Relaxed structures from a DFT study of gaseous Si(allyl)H3; name: (allyl)silane

They can include metastable forms and fragments. An ion may have rearranged or come apart. Learned potentials proposed many of the starting structures.

The neutral form of Si(allyl)H3 (3 C, 8 H and 1 Si atoms, singlet), relaxed in ωB97X-D3(BJ):
12
pbc="F F F"
Si 0.712 1.218 1.042
C -0.06 -1.558 -1.317
C -0.484 -0.362 -0.925
C -0.673 0.062 0.5
H 0.156 -2.345 -0.6
H 0.083 -1.791 -2.366
H -0.682 0.398 -1.679
H -0.685 -0.806 1.165
H -1.627 0.586 0.624
H 0.454 1.735 2.412
H 2.006 0.493 1.034
H 0.802 2.37 0.109

The cation of Si(allyl)H3 (3 C, 8 H and 1 Si atoms, charge +1, doublet), relaxed in ωB97X-D3(BJ):
12
pbc="F F F"
Si 0.758 0.503 1.395
C -0.018 -0.075 -1.89
C -0.294 -0.751 -0.699
C -0.917 -0.141 0.407
H 0.427 -0.592 -2.732
H -0.257 0.978 -2.001
H 0.019 -1.789 -0.611
H -1.352 -0.796 1.161
H -1.442 0.801 0.241
H 0.12 1.036 2.61
H 1.593 -0.69 1.601
H 1.363 1.516 0.517

The neutral form of Si(allyl)H2 (3 C, 7 H and 1 Si atoms, doublet), relaxed in ωB97X-D3(BJ):
11
pbc="F F F"
Si -0.297 -1.01 -0.466
C 0.927 0.406 -0.741
C 0.086 1.081 0.316
C -0.548 -0.023 1.129
H 1.931 0.142 -0.385
H 1.013 0.92 -1.698
H -0.391 2.042 0.16
H -1.538 0.178 1.535
H 0.103 -0.389 1.933
H 0.182 -2.42 -0.411
H -1.468 -0.927 -1.371

The cation of Si(allyl)H2 (3 C, 7 H and 1 Si atoms, charge +1, singlet), relaxed in ωB97X-D3(BJ):
11
pbc="F F F"
Si -0.352 -0.895 -0.696
C 1.022 0.401 -0.692
C -0.001 0.909 0.241
C -0.463 0.1 1.258
H 1.908 -0.039 -0.234
H 1.233 1.021 -1.555
H -0.639 1.725 -0.094
H -1.376 0.349 1.786
H 0.185 -0.643 1.72
H 0.013 -2.218 -0.188
H -1.53 -0.711 -1.545

The anion of Si(allyl)H2 (3 C, 7 H and 1 Si atoms, charge -1, singlet), relaxed in ωB97X-D3(BJ):
11
pbc="F F F"
Si -1.933 -0.496 0.915
C 1.61 0.771 -0.228
C 0.665 -0.165 -0.36
C -0.779 0.049 -0.598
H 2.634 0.516 0.026
H 1.372 1.828 -0.329
H 0.957 -1.208 -0.227
H -1.121 -0.564 -1.441
H -0.982 1.098 -0.845
H -1.067 0.091 2.04
H -1.357 -1.921 1.047
